Relaxed structures: Pm-3m ScPt3(100) on P4/nmm PrOCl(001)

1 cell of ScPt3(100) on 1 of PrOCl(001), with [001] along [100]; the film is strained by +2.4% and +2.4% in the plane and −2.3% along its normal. The learned potential PET-MAD placed the film on the substrate, for up to three pairs of terminations. DFT then relaxed up to 6 Å on each side of the interface, with the rest of the substrate held and the rest of the film rigid, and the same atoms of each slab alone.

The interface (6 Cl, 6 O, 6 Pr, 9 Pt and 3 Sc atoms), relaxed in r2SCAN+rVV10:
30
Lattice="4.0679 0 0 0 4.0679 0 0 0 44.8" pbc="T T F"
Cl 2.034 0.002 6.97
Pr 0.004 2.033 8.393
O 0.006 0.001 9.623
O 2.038 2.034 9.62
Pr 2.035 0.001 10.844
Cl 0 2.034 12.217
Cl 2.034 0 13.965
Pr 0 2.034 15.294
O 0 0 16.493
O 2.034 2.034 16.493
Pr 2.034 0 17.692
Cl 0 2.034 19.021
Cl 2.034 0 20.769
Pr 0.001 2.036 22.109
O 0.001 0.002 23.315
O 2.035 2.036 23.315
Pr 2.035 0.002 24.531
Cl 0.001 2.037 25.73
Pt 2.017 0.022 28.312
Sc 4.045 2.059 28.258
Pt 4.048 0.026 30.164
Pt 2.012 2.059 30.164
Pt 2.013 0.026 32.097
Sc 4.046 2.06 32.12
Pt 4.046 0.027 34.024
Pt 2.012 2.06 34.023
Pt 2.011 0.025 35.94
Sc 4.05 2.062 36.006
Pt 4.047 0.027 37.793
Pt 2.013 2.059 37.793

The strained slab of Pm-3m ScPt3(100) alone (9 Pt and 3 Sc atoms), relaxed in r2SCAN+rVV10:
12
Lattice="4.0679 0 0 0 4.0679 0 0 0 23.04" pbc="T T F"
Pt 2.012 0.032 6.819
Sc 4.046 2.066 6.799
Pt 4.046 0.032 8.668
Pt 2.012 2.066 8.668
Pt 2.012 0.032 10.602
Sc 4.046 2.066 10.626
Pt 4.046 0.033 12.53
Pt 2.012 2.066 12.529
Pt 2.011 0.031 14.445
Sc 4.05 2.067 14.512
Pt 4.046 0.033 16.299
Pt 2.013 2.065 16.299

The interface (6 Cl, 6 O, 6 Pr, 9 Pt and 3 Sc atoms), relaxed in r2SCAN+rVV10:
30
Lattice="4.0679 0 0 0 4.0679 0 0 0 44.8" pbc="T T F"
Cl 2.034 0.002 7.026
Pr 0.004 2.033 8.45
O 0.006 0.001 9.679
O 2.038 2.034 9.677
Pr 2.035 0.001 10.9
Cl 0 2.034 12.273
Cl 2.034 0 14.021
Pr 0 2.034 15.35
O 0 0 16.549
O 2.034 2.034 16.549
Pr 2.034 0 17.748
Cl 0 2.034 19.077
Cl 2.034 0 20.825
Pr 4.052 2.052 22.152
O 4.052 0.021 23.361
O 2.014 2.055 23.358
Pr 2.017 0.022 24.569
Cl 4.045 2.071 25.802
Pt 1.409 0.198 28.226
Pt 3.385 2.229 28.175
Sc 3.468 0.203 30.015
Pt 1.473 2.245 30.068
Pt 1.449 0.212 31.969
Pt 3.493 2.244 31.968
Sc 3.481 0.211 33.883
Pt 1.452 2.246 33.885
Pt 1.45 0.213 35.84
Pt 3.487 2.246 35.84
Pt 1.451 2.244 37.72
Sc 3.484 0.212 37.771

The strained slab of Pm-3m ScPt3(100) alone (9 Pt and 3 Sc atoms), relaxed in r2SCAN+rVV10:
12
Lattice="4.0679 0 0 0 4.0679 0 0 0 23.04" pbc="T T F"
Pt 1.409 0.266 6.752
Pt 3.443 2.299 6.752
Sc 3.442 0.266 8.514
Pt 1.409 2.3 8.59
Pt 1.408 0.266 10.495
Pt 3.443 2.3 10.495
Sc 3.44 0.265 12.412
Pt 1.411 2.301 12.415
Pt 1.409 0.267 14.37
Pt 3.446 2.3 14.37
Pt 1.41 2.298 16.25
Sc 3.443 0.266 16.3
